Relaxed structures from a DFT study of Si substituting for Al at the coincidence interface of NiAl(110) with O-terminated α-quartz SiO2(0001)

They can include metastable forms and reference structures, such as a clean host or a free molecule. Learned potentials proposed many of the starting structures, and made any amorphous part.

A slab (Al91Ni92O96Si41, net moment 1.9 μB), relaxed in r2SCAN with the first 54 atoms held:
320
Lattice="8.5906 0 0 0 20.2483 0 0 0 36.5" pbc="T T F"
Si 1.721 12.199 15.049
O 2.204 10.683 15.067
Si 1.805 7.101 15.336
Si 5.924 9.851 15.316
Si 1.688 17.089 15.341
Si 6.051 14.707 15.378
Si 6.151 19.43 15.353
Si 1.35 2.234 15.541
Si 5.831 4.633 15.468
O 5.475 0.411 16.125
O 1.165 8.38 16.137
O 6.087 8.532 16.229
O 5.422 11.062 16.289
O 6.557 13.489 16.318
O 2.344 15.921 16.283
O 1.01 3.581 16.354
O 2.326 6.003 16.386
O 5.229 15.69 16.383
O 0.728 17.831 16.438
O 6.41 18.176 16.367
O 6.87 3.853 16.504
Al 2.36 9.73 16.47
O 1.416 0.973 16.603
O 4.889 5.296 16.65
O 1.46 12.817 16.575
Al 8.49 4.444 17.481
Al 3.287 5 17.531
Al 5.874 12.322 17.498
Al 5.809 16.915 17.548
Al 3.006 16.685 17.829
Al 0.069 16.781 17.811
Al 0.117 0.612 17.944
Al 2.833 0.674 17.907
Al 5.644 0.659 17.853
Al 0.334 8.46 17.875
Al 0.188 12.48 17.932
Al 2.891 12.56 17.924
Ni 1.487 14.754 17.912
Al 5.774 8.43 17.958
Ni 4.417 14.513 18.017
Ni 7.367 14.653 18.017
Al 5.869 4.613 18.116
Ni 4.17 10.477 18.078
Ni 1.561 18.764 18.133
Ni 7.201 18.951 18.122
Ni 7.101 2.482 18.219
Ni 1.925 3.15 18.195
Ni 1.363 6.28 18.234
Ni 4.206 18.799 18.171
Ni 4.3 2.659 18.31
Ni 7.466 6.517 18.319
Ni 7.521 10.481 18.267
Ni 2.962 8.428 18.371
Ni 1.549 10.507 18.466
O 3.619 18.617 6.503
O 4.513 12.818 6.593
O 8.093 16.005 6.605
O 0.292 10.147 6.722
O 0.008 0.393 6.843
O 4.614 2.854 6.846
O 8.556 5.291 6.85
O 4.349 7.27 6.87
O 5.251 11.876 7.676
O 0.922 4.362 7.765
O 5.014 16.924 7.787
O 0.911 19.724 7.816
O 5.273 1.83 7.907
O 0.966 9.303 7.921
Si 7.527 16.323 8.05
Si 3.85 18.122 8.016
O 5.217 6.63 8.07
Si 4.05 12.869 8.143
Si 8.336 10.336 8.233
O 6.293 17.475 8.171
Si 8.288 0.368 8.429
Si 4.067 2.819 8.366
Si 8.296 5.2 8.44
Si 3.971 7.628 8.402
O 2.629 12.287 8.579
O 6.917 9.77 8.678
O 6.962 14.954 8.742
O 2.581 17.401 8.699
O 2.621 2.279 8.757
O 7.057 4.422 9.072
O 2.668 7.041 9.104
O 4.365 9.041 9.065
O 0.115 11.643 9.106
O 4.424 14.099 9.107
O 8.554 17.044 9.089
O 4.404 19.228 9.07
O 7.016 19.919 9.058
O 0.129 1.6 9.385
O 4.447 3.979 9.425
O 0.092 6.423 9.422
Si 5.734 9.574 9.749
Si 1.529 12.128 9.747
Si 5.808 14.618 9.795
Si 1.383 17.335 9.763
Si 5.695 19.638 9.929
Si 1.565 2.074 9.953
Si 5.846 4.386 10.131
Si 1.427 6.998 10.13
O 5.403 10.953 10.512
O 1.347 13.518 10.525
O 1.288 18.725 10.61
O 5.352 0.792 10.682
O 1.101 8.476 10.689
O 5.47 15.913 10.69
O 1.327 3.461 10.762
O 5.669 5.838 10.816
O 6.233 8.461 10.814
O 2.006 10.986 10.79
O 6.307 13.432 10.78
O 1.712 16.149 10.815
O 2.147 0.959 10.963
O 5.999 18.515 11.058
O 6.157 3.274 11.268
O 1.823 5.998 11.355
Si 1.655 9.666 11.636
Si 5.829 12.111 11.556
Si 1.589 14.736 11.551
Si 6.063 7.13 11.69
Si 5.788 17.074 11.746
Si 1.778 19.813 11.689
Si 5.725 1.823 11.849
Si 1.516 4.524 11.953
O 3.014 9.156 12.329
O 2.978 14.537 12.372
O 7.461 6.893 12.469
O 7.064 11.631 12.46
O 4.531 12.422 12.476
O 0.285 14.746 12.535
O 3.07 19.315 12.512
O 7.151 16.767 12.577
O 4.382 2.006 12.743
O 0.518 10.003 12.729
O 4.487 17.105 12.73
O 0.581 20.116 12.73
O 6.929 1.279 12.766
O 0.125 4.592 12.814
O 4.872 7.338 12.764
O 2.749 4.112 12.925
Si 3.886 13.626 13.338
Si 3.948 8.472 13.431
Si 8.174 15.881 13.443
Si 8.122 11.023 13.493
Si 3.876 18.368 13.533
Si 8.122 0.66 13.641
Si 8.047 5.869 13.561
Si 3.683 3.058 13.719
O 0.822 16.733 14.042
O 4.851 9.607 14.132
O 5.102 14.36 14.114
O 5.176 19.108 14.118
O 0.358 12.251 14.18
O 0.23 1.899 14.435
O 0.664 6.548 14.374
O 4.873 3.827 14.5
O 2.901 13.115 14.499
O 6.825 5.526 14.576
O 3.068 7.731 14.57
O 7.354 10.218 14.66
O 7.588 19.859 14.744
O 2.796 2.309 14.84
O 7.402 15.331 14.755
O 2.925 17.975 14.787
Ni 7.177 16.691 19.722
Ni 4.481 12.614 19.766
Ni 7.213 12.614 19.826
Ni 1.525 16.65 19.849
Ni 4.454 16.678 19.779
Ni 7.222 0.533 19.925
Al 0.119 14.621 19.905
Al 2.966 14.636 19.872
Al 5.852 14.645 19.901
Ni 1.516 0.435 19.988
Ni 4.359 0.492 19.991
Al 0.157 2.54 19.962
Ni 7.338 4.529 20.025
Ni 4.301 4.554 20.02
Al 5.811 6.528 20.039
Al 2.989 6.611 20.007
Ni 7.272 8.547 19.996
Al 5.836 10.588 19.979
Ni 1.552 12.593 20.018
Al 0.062 18.697 19.99
Al 5.801 18.742 19.993
Al 5.796 2.544 20.13
Ni 1.556 4.576 20.139
Ni 4.518 8.58 20.127
Al 2.92 18.688 20.059
Al 2.914 2.479 20.177
Al 0.156 6.569 20.217
Ni 1.478 8.592 20.244
Al 0.076 10.595 20.236
Al 3.061 10.557 20.166
Ni 1.548 14.635 21.887
Ni 7.237 14.643 21.926
Ni 4.418 14.654 21.897
Al 0.067 16.654 21.905
Al 2.982 16.654 21.906
Al 5.832 16.672 21.915
Al 0.076 0.47 22.002
Al 2.946 0.459 22.048
Al 5.824 0.474 22.018
Ni 7.281 2.495 22.032
Al 0.079 12.639 22.01
Al 3.019 12.632 21.991
Al 5.819 12.633 21.952
Ni 1.491 18.677 22.019
Ni 4.405 18.681 22.004
Ni 7.242 18.691 22.018
Ni 1.482 2.495 22.084
Ni 4.39 2.499 22.094
Al 0.103 4.526 22.116
Al 2.963 4.53 22.123
Al 5.83 4.521 22.072
Ni 4.407 6.538 22.052
Ni 7.231 6.524 22.094
Ni 1.587 6.557 22.137
Al 2.997 8.568 22.129
Al 5.864 8.559 22.103
Ni 1.571 10.608 22.132
Ni 4.455 10.592 22.106
Ni 7.202 10.62 22.106
Al 0.076 8.571 22.154
Al 0.105 14.643 23.945
Al 2.973 14.645 23.949
Ni 1.552 16.663 23.905
Ni 1.508 0.491 24.042
Ni 4.407 0.481 24.043
Ni 7.248 0.468 24.047
Ni 1.562 12.609 24.018
Ni 7.217 12.629 24.034
Al 5.815 14.655 23.967
Ni 4.404 16.686 23.991
Ni 7.222 16.669 24.007
Al 0.094 18.693 24.022
Al 2.953 18.701 24.019
Al 5.817 18.694 24.039
Al 0.086 2.514 24.101
Al 2.95 2.504 24.092
Al 5.841 2.492 24.1
Ni 4.415 4.503 24.132
Al 2.996 6.545 24.145
Al 5.819 6.54 24.137
Al 0.1 6.551 24.127
Ni 4.418 8.567 24.125
Ni 7.26 8.573 24.146
Al 0.094 10.602 24.092
Al 2.986 10.597 24.102
Al 5.835 10.606 24.122
Ni 4.417 12.616 24.081
Ni 1.527 4.545 24.152
Ni 7.252 4.533 24.158
Ni 1.537 8.576 24.16
Ni 7.282 14.677 25.947
Al 0.199 16.658 25.897
Al 0.103 0.481 26.047
Al 2.948 0.48 26.038
Al 0.091 12.629 25.983
Ni 1.546 14.614 25.967
Ni 4.35 14.678 25.964
Al 2.919 16.677 25.988
Ni 4.349 18.703 26.031
Ni 7.287 18.66 26.029
Al 5.832 0.413 26.103
Ni 1.531 2.506 26.102
Ni 4.396 2.479 26.111
Ni 7.257 2.495 26.118
Al 2.974 4.518 26.145
Ni 1.565 6.563 26.127
Ni 7.241 6.555 26.134
Al 2.989 8.586 26.134
Al 5.818 8.584 26.137
Ni 1.524 10.595 26.098
Ni 4.406 10.61 26.085
Ni 7.262 10.611 26.099
Al 2.996 12.615 26.106
Al 5.76 16.665 26.119
Ni 1.531 18.719 26.061
Al 0.105 4.549 26.184
Al 5.818 4.523 26.18
Ni 4.398 6.554 26.2
Al 0.1 8.55 26.181
Al 5.779 12.704 26.194
Ni 7.489 16.683 27.797
Ni 1.472 12.635 27.918
Ni 7.35 12.616 27.934
Ni 1.554 0.47 27.977
Ni 4.332 0.473 28.007
Ni 7.309 0.499 28.009
Ni 5.872 14.765 27.966
Ni 4.136 16.584 28.032
Ni 1.471 16.682 28.043
Ni 5.795 18.505 28.04
Ni 1.569 4.486 28.067
Ni 0.115 6.473 28.103
Ni 1.57 8.634 28.086
Ni 4.385 8.667 28.069
Ni 7.239 8.653 28.087
Al 5.843 10.652 28.148
Al 0.074 14.597 28.051
Al 2.967 14.559 28.074
Al 0.076 18.775 28.109
Al 0.121 2.482 28.221
Al 2.965 2.492 28.232
Al 5.816 2.459 28.153
Ni 7.251 4.487 28.153
Ni 4.362 4.574 28.164
Al 5.902 6.649 28.224
Al 0.11 10.653 28.213
Al 2.953 10.678 28.159
Al 3.008 18.69 28.168
Al 2.879 6.586 28.27
Si 5.897 16.605 29.389
Al 5.833 20.095 29.678
Al 0.099 7.998 29.789
Al 5.824 4.54 29.993
Al 8.437 16.67 29.956

A slab (Al91Ni92O96Si41, net moment 2.1 μB), relaxed in r2SCAN with the first 54 atoms held:
320
Lattice="8.5906 0 0 0 20.2483 0 0 0 36.5" pbc="T T F"
Si 1.721 12.199 15.049
O 2.204 10.683 15.067
Si 1.805 7.101 15.336
Si 5.924 9.851 15.316
Si 1.688 17.089 15.341
Si 6.051 14.707 15.378
Si 6.151 19.43 15.353
Si 1.35 2.234 15.541
Si 5.831 4.633 15.468
O 5.475 0.411 16.125
O 1.165 8.38 16.137
O 6.087 8.532 16.229
O 5.422 11.062 16.289
O 6.557 13.489 16.318
O 2.344 15.921 16.283
O 1.01 3.581 16.354
O 2.326 6.003 16.386
O 5.229 15.69 16.383
O 0.728 17.831 16.438
O 6.41 18.176 16.367
O 6.87 3.853 16.504
Al 2.36 9.73 16.47
O 1.416 0.973 16.603
O 4.889 5.296 16.65
O 1.46 12.817 16.575
Al 8.49 4.444 17.481
Al 3.287 5 17.531
Al 5.874 12.322 17.498
Al 5.809 16.915 17.548
Al 3.006 16.685 17.829
Al 0.069 16.781 17.811
Al 0.117 0.612 17.944
Al 2.833 0.674 17.907
Al 5.644 0.659 17.853
Al 0.334 8.46 17.875
Al 0.188 12.48 17.932
Al 2.891 12.56 17.924
Ni 1.487 14.754 17.912
Al 5.774 8.43 17.958
Ni 4.417 14.513 18.017
Ni 7.367 14.653 18.017
Al 5.869 4.613 18.116
Ni 4.17 10.477 18.078
Ni 1.561 18.764 18.133
Ni 7.201 18.951 18.122
Ni 7.101 2.482 18.219
Ni 1.925 3.15 18.195
Ni 1.363 6.28 18.234
Ni 4.206 18.799 18.171
Ni 4.3 2.659 18.31
Ni 7.466 6.517 18.319
Ni 7.521 10.481 18.267
Ni 2.962 8.428 18.371
Ni 1.549 10.507 18.466
O 3.62 18.62 6.503
O 4.513 12.817 6.593
O 8.095 16.007 6.605
O 0.291 10.148 6.721
O 0.01 0.392 6.844
O 4.609 2.856 6.843
O 8.557 5.291 6.85
O 4.348 7.27 6.87
O 5.251 11.876 7.677
O 0.922 4.361 7.766
O 5.011 16.923 7.788
O 0.912 19.722 7.817
O 5.271 1.831 7.903
O 0.965 9.303 7.919
Si 7.526 16.324 8.049
Si 3.848 18.122 8.016
O 5.217 6.63 8.069
Si 4.049 12.869 8.143
Si 8.335 10.336 8.233
O 6.291 17.476 8.168
Si 8.288 0.367 8.43
Si 4.065 2.82 8.364
Si 8.296 5.2 8.441
Si 3.97 7.627 8.402
O 2.628 12.287 8.579
O 6.916 9.77 8.677
O 6.96 14.955 8.74
O 2.577 17.403 8.697
O 2.62 2.278 8.757
O 7.056 4.423 9.072
O 2.668 7.04 9.105
O 4.365 9.041 9.066
O 0.115 11.643 9.106
O 4.422 14.1 9.107
O 8.551 17.044 9.091
O 4.402 19.227 9.072
O 7.014 19.919 9.056
O 0.129 1.598 9.386
O 4.447 3.979 9.424
O 0.092 6.423 9.422
Si 5.734 9.573 9.749
Si 1.529 12.127 9.747
Si 5.807 14.618 9.794
Si 1.381 17.335 9.763
Si 5.694 19.638 9.929
Si 1.565 2.073 9.953
Si 5.845 4.386 10.13
Si 1.427 6.998 10.13
O 5.404 10.953 10.513
O 1.347 13.517 10.525
O 1.287 18.725 10.611
O 5.352 0.792 10.682
O 1.101 8.476 10.689
O 5.47 15.913 10.69
O 1.327 3.46 10.762
O 5.668 5.837 10.816
O 6.234 8.46 10.813
O 2.007 10.986 10.79
O 6.306 13.432 10.778
O 1.712 16.149 10.814
O 2.147 0.958 10.963
O 6.001 18.515 11.057
O 6.156 3.274 11.268
O 1.823 5.998 11.356
Si 1.655 9.666 11.636
Si 5.829 12.111 11.555
Si 1.589 14.736 11.551
Si 6.063 7.129 11.69
Si 5.788 17.074 11.746
Si 1.778 19.813 11.689
Si 5.725 1.823 11.849
Si 1.515 4.523 11.953
O 3.014 9.156 12.33
O 2.978 14.538 12.372
O 7.461 6.892 12.468
O 7.064 11.632 12.46
O 4.531 12.422 12.475
O 0.285 14.746 12.534
O 3.071 19.315 12.512
O 7.151 16.767 12.577
O 4.382 2.005 12.744
O 0.517 10.004 12.728
O 4.488 17.105 12.73
O 0.582 20.116 12.731
O 6.93 1.279 12.766
O 0.125 4.591 12.815
O 4.872 7.339 12.763
O 2.749 4.112 12.925
Si 3.886 13.626 13.338
Si 3.948 8.472 13.431
Si 8.174 15.881 13.443
Si 8.121 11.024 13.493
Si 3.877 18.368 13.533
Si 8.122 0.66 13.641
Si 8.047 5.868 13.561
Si 3.683 3.057 13.719
O 0.822 16.733 14.042
O 4.851 9.607 14.132
O 5.101 14.361 14.114
O 5.176 19.107 14.118
O 0.358 12.251 14.181
O 0.23 1.9 14.435
O 0.664 6.549 14.374
O 4.874 3.826 14.5
O 2.901 13.115 14.499
O 6.825 5.526 14.576
O 3.068 7.731 14.57
O 7.354 10.218 14.659
O 7.587 19.859 14.744
O 2.796 2.309 14.84
O 7.402 15.331 14.755
O 2.925 17.975 14.787
Ni 7.176 16.69 19.717
Ni 4.481 12.614 19.768
Ni 7.213 12.614 19.828
Ni 1.525 16.648 19.845
Ni 4.455 16.678 19.775
Ni 7.223 0.532 19.928
Al 0.119 14.618 19.903
Al 2.966 14.635 19.872
Al 5.851 14.643 19.901
Ni 1.517 0.436 19.99
Ni 4.359 0.492 19.996
Al 0.159 2.538 19.962
Ni 7.341 4.528 20.023
Ni 4.298 4.555 20.014
Al 5.811 6.527 20.038
Al 2.989 6.612 20.006
Ni 7.272 8.546 19.996
Al 5.837 10.587 19.984
Ni 1.553 12.591 20.022
Al 0.062 18.698 19.984
Al 5.801 18.743 19.991
Al 5.796 2.543 20.131
Ni 1.556 4.577 20.136
Ni 4.518 8.578 20.128
Al 2.92 18.689 20.056
Al 2.912 2.478 20.177
Al 0.158 6.571 20.216
Ni 1.48 8.594 20.247
Al 0.076 10.594 20.239
Al 3.062 10.557 20.169
Ni 1.545 14.631 21.887
Ni 7.241 14.641 21.923
Ni 4.418 14.657 21.898
Al 0.066 16.651 21.891
Al 2.978 16.652 21.898
Al 5.835 16.672 21.906
Al 0.083 0.472 22.01
Al 5.824 0.474 22.024
Ni 7.288 2.495 22.029
Ni 4.406 6.536 22.049
Al 0.077 12.635 22.017
Al 3.021 12.631 21.997
Al 5.82 12.633 21.959
Ni 1.486 18.674 22.008
Ni 4.402 18.68 21.996
Ni 7.249 18.696 22.009
Al 2.942 0.459 22.054
Ni 1.485 2.494 22.092
Ni 4.385 2.495 22.093
Al 0.107 4.526 22.113
Al 2.96 4.529 22.12
Al 5.831 4.519 22.064
Ni 7.234 6.523 22.09
Ni 1.589 6.559 22.136
Al 2.999 8.569 22.133
Al 5.864 8.56 22.104
Ni 1.573 10.608 22.137
Ni 4.456 10.595 22.114
Ni 7.202 10.618 22.114
Al 0.077 8.572 22.156
Al 0.103 14.636 23.948
Al 2.971 14.642 23.946
Ni 1.532 16.651 23.893
Ni 1.564 12.608 24.027
Al 5.82 14.655 23.963
Ni 4.4 16.681 23.963
Ni 7.241 16.665 23.986
Al 0.106 18.697 24.016
Al 2.933 18.698 23.999
Al 5.823 18.689 24.019
Ni 1.514 0.496 24.078
Ni 4.398 0.47 24.059
Ni 7.257 0.471 24.055
Al 0.087 2.512 24.11
Al 2.955 2.501 24.099
Al 5.843 2.488 24.084
Ni 4.415 4.505 24.112
Ni 7.261 4.533 24.147
Al 2.993 6.545 24.146
Al 5.821 6.542 24.125
Al 0.104 6.551 24.126
Ni 4.419 8.565 24.132
Ni 7.261 8.573 24.149
Al 0.095 10.603 24.1
Al 2.989 10.598 24.111
Al 5.835 10.606 24.132
Ni 4.419 12.62 24.1
Ni 7.217 12.628 24.05
Ni 1.525 4.542 24.155
Ni 1.539 8.579 24.164
Al 0.184 16.664 25.922
Al 0.095 12.629 25.998
Ni 1.544 14.62 25.969
Ni 4.351 14.687 25.957
Ni 7.288 14.675 25.956
Al 2.904 16.678 25.955
Ni 4.306 18.683 25.965
Ni 7.321 18.654 25.991
Al 5.833 0.386 26.086
Al 0.088 0.496 26.093
Al 2.978 0.489 26.097
Ni 1.542 2.504 26.11
Ni 4.427 2.482 26.116
Ni 7.229 2.497 26.123
Al 2.98 4.518 26.134
Al 5.819 4.538 26.14
Ni 1.562 6.558 26.137
Ni 7.244 6.558 26.119
Al 2.99 8.582 26.142
Al 5.822 8.583 26.142
Ni 1.528 10.595 26.106
Ni 4.408 10.611 26.1
Ni 7.264 10.613 26.109
Al 2.998 12.621 26.122
Al 5.784 16.666 26.07
Ni 1.53 18.74 26.08
Al 0.101 4.544 26.199
Ni 4.405 6.557 26.189
Al 0.101 8.55 26.183
Al 5.78 12.712 26.216
Ni 7.449 16.676 27.839
Ni 1.481 12.646 27.931
Ni 7.355 12.622 27.95
Ni 4.189 16.618 27.933
Ni 5.785 18.557 27.87
Ni 1.563 0.483 28.009
Si 5.813 2.498 28.021
Ni 5.87 14.785 27.962
Ni 1.489 16.73 28.032
Ni 4.482 0.549 28.093
Ni 7.199 0.591 28.074
Ni 7.185 4.418 28.142
Ni 1.601 4.479 28.061
Ni 4.392 4.544 28.137
Ni 0.085 6.426 28.106
Ni 1.564 8.611 28.09
Ni 7.242 8.639 28.091
Ni 4.396 8.651 28.076
Al 0.078 14.615 28.068
Al 2.974 14.606 28.075
Al 0.022 18.824 28.101
Al 0.134 2.492 28.22
Al 2.99 2.489 28.24
Al 5.917 6.616 28.228
Al 5.85 10.644 28.158
Al 0.116 10.65 28.22
Al 2.95 10.66 28.166
Al 3.059 18.734 28.153
Al 2.903 6.572 28.265
Al 5.86 16.812 29.576
Al 0.099 7.957 29.787
Al 5.948 19.742 29.775
Al 8.568 16.745 29.935
Al 5.784 4.388 30.013

A slab (Al91Ni92O96Si41, net moment 1.9 μB), relaxed in r2SCAN with the first 54 atoms held:
320
Lattice="8.5906 0 0 0 20.2483 0 0 0 36.5" pbc="T T F"
Si 1.721 12.199 15.049
O 2.204 10.683 15.067
Si 1.805 7.101 15.336
Si 5.924 9.851 15.316
Si 1.688 17.089 15.341
Si 6.051 14.707 15.378
Si 6.151 19.43 15.353
Si 1.35 2.234 15.541
Si 5.831 4.633 15.468
O 5.475 0.411 16.125
O 1.165 8.38 16.137
O 6.087 8.532 16.229
O 5.422 11.062 16.289
O 6.557 13.489 16.318
O 2.344 15.921 16.283
O 1.01 3.581 16.354
O 2.326 6.003 16.386
O 5.229 15.69 16.383
O 0.728 17.831 16.438
O 6.41 18.176 16.367
O 6.87 3.853 16.504
Al 2.36 9.73 16.47
O 1.416 0.973 16.603
O 4.889 5.296 16.65
O 1.46 12.817 16.575
Al 8.49 4.444 17.481
Al 3.287 5 17.531
Al 5.874 12.322 17.498
Al 5.809 16.915 17.548
Al 3.006 16.685 17.829
Al 0.069 16.781 17.811
Al 0.117 0.612 17.944
Al 2.833 0.674 17.907
Al 5.644 0.659 17.853
Al 0.334 8.46 17.875
Al 0.188 12.48 17.932
Al 2.891 12.56 17.924
Ni 1.487 14.754 17.912
Al 5.774 8.43 17.958
Ni 4.417 14.513 18.017
Ni 7.367 14.653 18.017
Al 5.869 4.613 18.116
Ni 4.17 10.477 18.078
Ni 1.561 18.764 18.133
Ni 7.201 18.951 18.122
Ni 7.101 2.482 18.219
Ni 1.925 3.15 18.195
Ni 1.363 6.28 18.234
Ni 4.206 18.799 18.171
Ni 4.3 2.659 18.31
Ni 7.466 6.517 18.319
Ni 7.521 10.481 18.267
Ni 2.962 8.428 18.371
Ni 1.549 10.507 18.466
O 3.619 18.617 6.503
O 4.513 12.818 6.594
O 8.093 16.005 6.605
O 0.291 10.148 6.721
O 0.008 0.393 6.843
O 4.614 2.854 6.846
O 8.555 5.292 6.85
O 4.351 7.268 6.871
O 5.251 11.877 7.676
O 0.922 4.362 7.764
O 5.014 16.924 7.787
O 0.911 19.724 7.816
O 5.273 1.83 7.907
O 0.966 9.303 7.919
Si 7.527 16.323 8.05
Si 3.85 18.122 8.016
O 5.218 6.63 8.072
Si 4.05 12.869 8.143
Si 8.336 10.336 8.233
O 6.293 17.475 8.171
Si 8.288 0.368 8.429
Si 4.067 2.82 8.366
Si 8.296 5.2 8.44
Si 3.971 7.627 8.402
O 2.629 12.287 8.579
O 6.917 9.77 8.679
O 6.962 14.954 8.743
O 2.581 17.402 8.699
O 2.621 2.279 8.757
O 7.057 4.422 9.073
O 2.668 7.041 9.104
O 4.365 9.041 9.065
O 0.115 11.643 9.105
O 4.424 14.099 9.107
O 8.554 17.044 9.089
O 4.404 19.228 9.07
O 7.016 19.919 9.058
O 0.129 1.6 9.385
O 4.447 3.979 9.425
O 0.092 6.423 9.421
Si 5.734 9.574 9.749
Si 1.529 12.128 9.747
Si 5.808 14.618 9.796
Si 1.383 17.335 9.763
Si 5.695 19.638 9.929
Si 1.565 2.074 9.953
Si 5.846 4.386 10.131
Si 1.427 6.998 10.13
O 5.403 10.953 10.512
O 1.347 13.518 10.524
O 1.288 18.725 10.61
O 5.352 0.792 10.682
O 1.102 8.476 10.688
O 5.47 15.913 10.69
O 1.327 3.461 10.762
O 5.669 5.838 10.816
O 6.233 8.461 10.814
O 2.006 10.987 10.79
O 6.307 13.432 10.78
O 1.712 16.15 10.816
O 2.147 0.959 10.963
O 5.999 18.515 11.058
O 6.157 3.275 11.269
O 1.824 5.999 11.355
Si 1.655 9.666 11.636
Si 5.829 12.111 11.556
Si 1.589 14.736 11.551
Si 6.063 7.13 11.69
Si 5.788 17.074 11.747
Si 1.778 19.813 11.689
Si 5.725 1.824 11.85
Si 1.516 4.524 11.953
O 3.014 9.156 12.329
O 2.978 14.537 12.372
O 7.461 6.893 12.469
O 7.064 11.63 12.46
O 4.531 12.422 12.476
O 0.285 14.746 12.535
O 3.07 19.315 12.512
O 7.151 16.767 12.577
O 4.381 2.006 12.743
O 0.518 10.003 12.729
O 4.487 17.105 12.73
O 0.581 20.116 12.73
O 6.929 1.279 12.767
O 0.125 4.592 12.814
O 4.872 7.338 12.764
O 2.749 4.112 12.925
Si 3.886 13.626 13.338
Si 3.948 8.472 13.431
Si 8.174 15.881 13.443
Si 8.122 11.023 13.493
Si 3.876 18.368 13.533
Si 8.121 0.66 13.641
Si 8.047 5.869 13.561
Si 3.683 3.058 13.719
O 0.822 16.733 14.042
O 4.851 9.607 14.132
O 5.102 14.361 14.113
O 5.176 19.108 14.118
O 0.359 12.251 14.18
O 0.23 1.899 14.435
O 0.665 6.548 14.374
O 4.873 3.827 14.5
O 2.901 13.115 14.5
O 6.825 5.526 14.576
O 3.068 7.731 14.57
O 7.354 10.218 14.66
O 7.588 19.859 14.744
O 2.796 2.309 14.84
O 7.402 15.331 14.755
O 2.925 17.975 14.787
Ni 7.176 16.691 19.718
Ni 4.481 12.614 19.768
Ni 7.212 12.613 19.825
Ni 1.525 16.65 19.846
Ni 4.454 16.679 19.776
Ni 7.221 0.532 19.927
Al 0.119 14.62 19.902
Al 2.965 14.636 19.87
Al 5.852 14.644 19.899
Ni 1.517 0.437 19.988
Ni 4.359 0.493 19.994
Al 0.157 2.541 19.964
Ni 7.336 4.529 20.03
Ni 4.3 4.555 20.02
Al 5.811 6.528 20.041
Al 2.989 6.611 20.008
Ni 7.272 8.546 19.998
Al 5.837 10.586 19.981
Ni 1.552 12.592 20.017
Al 0.062 18.699 19.986
Al 5.8 18.743 19.991
Al 5.795 2.545 20.132
Ni 1.557 4.577 20.142
Ni 4.518 8.578 20.128
Al 2.92 18.69 20.057
Al 2.914 2.48 20.178
Al 0.156 6.569 20.218
Ni 1.48 8.592 20.246
Al 0.076 10.594 20.238
Al 3.061 10.555 20.167
Ni 1.546 14.634 21.882
Ni 7.24 14.642 21.921
Ni 4.418 14.654 21.891
Al 0.066 16.655 21.894
Al 2.98 16.654 21.899
Al 5.834 16.672 21.907
Al 0.076 0.474 22.002
Al 5.822 0.475 22.022
Ni 7.28 2.498 22.035
Al 0.079 12.637 22.01
Al 3.02 12.631 21.988
Al 5.821 12.633 21.951
Ni 1.489 18.681 22.013
Ni 4.404 18.679 22.001
Ni 7.242 18.697 22.008
Al 2.947 0.46 22.051
Ni 1.484 2.495 22.09
Ni 4.389 2.499 22.096
Al 0.103 4.526 22.119
Al 2.964 4.529 22.127
Al 5.828 4.52 22.075
Ni 4.407 6.537 22.056
Ni 7.231 6.522 22.097
Ni 1.588 6.556 22.14
Al 2.999 8.567 22.133
Al 5.864 8.559 22.106
Ni 1.573 10.605 22.133
Ni 4.456 10.594 22.11
Ni 7.202 10.618 22.111
Al 0.077 8.569 22.156
Al 0.109 14.641 23.941
Al 2.963 14.645 23.937
Ni 1.539 16.666 23.893
Ni 1.507 0.493 24.045
Ni 7.247 0.471 24.048
Ni 1.567 12.607 24.013
Ni 7.215 12.627 24.036
Al 5.823 14.654 23.959
Ni 4.406 16.68 23.971
Ni 7.23 16.666 23.991
Al 0.092 18.697 24.013
Al 2.951 18.7 24.011
Al 5.818 18.69 24.033
Ni 4.406 0.473 24.057
Al 0.084 2.513 24.106
Al 2.952 2.501 24.099
Al 5.84 2.49 24.105
Ni 4.416 4.501 24.137
Al 0.101 6.548 24.131
Al 5.819 6.54 24.142
Ni 4.42 8.568 24.132
Ni 7.262 8.567 24.146
Al 0.096 10.597 24.094
Al 2.988 10.596 24.107
Al 5.836 10.606 24.13
Ni 4.418 12.621 24.081
Ni 1.528 4.542 24.157
Ni 7.25 4.531 24.162
Al 2.997 6.544 24.151
Ni 1.537 8.572 24.161
Ni 4.34 14.681 25.923
Al 0.177 16.67 25.899
Al 0.105 12.62 25.962
Ni 1.536 14.625 25.998
Ni 7.316 14.664 25.961
Al 2.914 16.675 25.951
Ni 1.526 18.711 26.048
Ni 4.339 18.688 26.029
Ni 7.292 18.65 26.017
Al 5.833 0.404 26.108
Al 0.1 0.472 26.054
Al 2.944 0.473 26.051
Ni 1.529 2.5 26.108
Ni 4.399 2.473 26.12
Ni 7.255 2.49 26.123
Ni 1.566 6.565 26.13
Ni 7.241 6.558 26.136
Al 2.991 8.592 26.141
Al 5.821 8.594 26.144
Ni 1.526 10.601 26.103
Ni 4.407 10.621 26.094
Ni 7.267 10.63 26.11
Al 2.991 12.62 26.105
Al 5.784 16.653 26.094
Al 0.105 4.547 26.189
Al 2.973 4.516 26.151
Al 5.818 4.522 26.188
Ni 4.399 6.558 26.207
Al 0.1 8.555 26.189
Al 5.779 12.714 26.206
Ni 7.483 16.564 27.838
Ni 1.455 12.707 27.933
Ni 7.399 12.701 27.934
Si 0.1 14.594 27.926
Ni 5.813 14.748 27.929
Ni 4.167 16.609 27.945
Ni 1.538 0.438 27.985
Ni 4.341 0.453 28.017
Ni 7.308 0.472 28.022
Ni 1.483 16.596 28.015
Ni 5.829 18.503 27.98
Ni 1.568 4.479 28.073
Ni 0.116 6.479 28.105
Ni 1.575 8.656 28.092
Ni 4.389 8.685 28.078
Ni 7.237 8.677 28.095
Al 3.053 14.555 28.07
Al 0.054 18.707 28.103
Al 5.819 2.442 28.166
Al 0.117 2.466 28.225
Al 2.961 2.473 28.233
Ni 7.255 4.482 28.158
Ni 4.357 4.568 28.167
Al 5.907 6.657 28.228
Al 0.114 10.68 28.207
Al 2.952 10.709 28.162
Al 5.851 10.686 28.152
Al 2.987 18.668 28.163
Al 2.877 6.592 28.271
Al 5.873 16.681 29.55
Al 5.832 19.992 29.687
Al 0.101 8.009 29.786
Al 0.003 16.465 29.939
Al 5.821 4.54 29.991
